Relaxed structures: In0.125Ga0.875As/In0.0625Al0.4375Ga0.5As on In0.125Ga0.875As(001)

Each layer is strained to the substrate's lattice, and an alloy is one quasirandom cell.

Bulk In0.0625Al0.4375Ga0.5As, strained in its (001) plane (7 Al, 16 As, 8 Ga and 1 In atoms), relaxed in r2SCAN+rVV10:
32
Lattice="8.0681 0 0 0 8.0681 0 0 0 11.3317" pbc="T T T"
In 0.001 0.001 0.706
Al 4.035 4.034 0.711
Al 8.065 4.036 0.704
Ga 4.037 8.065 0.709
As 2.015 4.033 2.123
As 6.052 4.034 2.125
As 2.113 0 2.211
As 5.96 0.004 2.209
Al 2.031 2.033 3.566
Al 6.036 2.035 3.57
Al 2.03 6.035 3.56
Ga 6.034 6.039 3.566
As 0 2.018 4.958
As 4.033 2.03 4.98
As 0 6.05 4.957
As 4.031 6.037 4.979
Ga 4.036 4.035 6.379
Al 8.067 4.035 6.373
Ga 4.035 8.066 6.376
Ga 8.067 8.065 6.374
As 2.018 0 7.788
As 6.05 0 7.789
As 2.028 4.032 7.768
As 6.04 4.034 7.769
Al 2.036 2.028 9.183
Ga 6.033 2.028 9.184
Ga 2.035 6.04 9.179
Ga 6.032 6.04 9.182
As 0.002 2.113 10.538
As 0 5.96 10.54
As 4.034 2.016 10.625
As 4.033 6.049 10.624

A superlattice of the two layers (12 Al, 48 As, 30 Ga and 6 In atoms), relaxed in r2SCAN:
96
Lattice="8.0681 0 0 0 8.0681 0 0 0 34.1193" pbc="T T T"
Ga 0.021 4.061 0.698
Ga 4.008 8.047 0.717
In 0.023 8.055 0.692
Ga 4.015 4.055 0.757
As 6.066 4.132 2.082
As 5.962 7.972 2.146
As 2.1 0.003 2.243
As 2.005 4.04 2.176
Ga 2.029 2.034 3.616
In 6.043 2.034 3.596
Ga 2.027 6.041 3.614
Ga 6.041 6.038 3.602
As 4.036 6.038 5.026
As 8.066 6.053 5.011
As 0.088 2.016 5.089
As 3.949 2.027 5.105
Ga 4.022 4.049 6.45
Ga 0.015 4.05 6.449
Ga 0.014 8.053 6.45
Ga 4.021 8.051 6.451
As 6.054 0 7.844
As 2.03 4.048 7.849
As 6.04 4.035 7.828
As 2.016 8.056 7.865
Ga 2.03 2.028 9.245
Ga 6.04 2.028 9.244
Ga 2.029 6.042 9.244
Ga 6.039 6.041 9.241
As 0.002 2.101 10.616
As 0.012 5.97 10.595
As 4.035 2.004 10.678
As 4.021 6.062 10.656
Ga 4.024 4.047 12.046
Ga 0.022 4.049 12.084
In 0.021 8.057 12.117
Ga 4.017 8.052 12.1
As 6.035 4.117 13.423
As 2.049 4.033 13.505
As 2.12 0.005 13.639
As 5.951 7.974 13.559
Ga 2.072 2.058 14.983
In 6.015 2.054 14.987
Ga 2.061 6.014 14.971
Ga 6.006 6.004 14.969
As 0 5.946 16.305
As 0.106 2.118 16.404
As 4.033 6.016 16.447
As 3.947 2.036 16.545
In 0.021 8.039 17.84
Al 0.022 4.057 17.855
Al 4.016 4.05 17.916
Ga 4.017 8.039 17.867
As 5.967 0 19.334
As 6.067 4.035 19.269
As 2.003 4.058 19.313
As 2.106 8.049 19.379
Al 2.026 2.031 20.709
Al 6.041 2.03 20.701
Al 2.025 6.04 20.745
Ga 6.04 6.041 20.707
As 4.037 2.029 22.11
As 8.065 2.016 22.095
As 4.042 6.039 22.127
As 8.058 6.051 22.112
Ga 4.038 0.001 23.511
Ga 8.064 0.001 23.51
Ga 4.039 4.032 23.515
Al 8.064 4.031 23.509
As 2.016 0.002 24.913
As 6.052 0.002 24.917
As 2.026 4.032 24.898
As 6.041 4.032 24.903
Al 2.03 2.025 26.305
Ga 6.035 2.024 26.306
Ga 2.029 6.044 26.302
Ga 6.035 6.045 26.306
As 4.034 2.005 27.729
As 8.067 2.108 27.661
As 8.066 5.965 27.669
As 4.033 6.061 27.734
Al 4.037 4.029 29.113
Al 8.059 4.032 29.149
Ga 4.038 0.001 29.162
In 8.062 0.005 29.174
As 2.037 4.021 30.521
As 6.024 4.026 30.541
As 2.117 0.013 30.665
As 5.95 0.004 30.68
Al 2.054 2.06 32.004
Al 6.007 2.058 32.017
Al 2.048 6.01 31.95
Ga 6.002 6.008 32.002
As 0.001 2.12 33.333
As 0.017 5.96 33.292
As 3.997 6.026 33.428
As 4.026 2.041 33.471
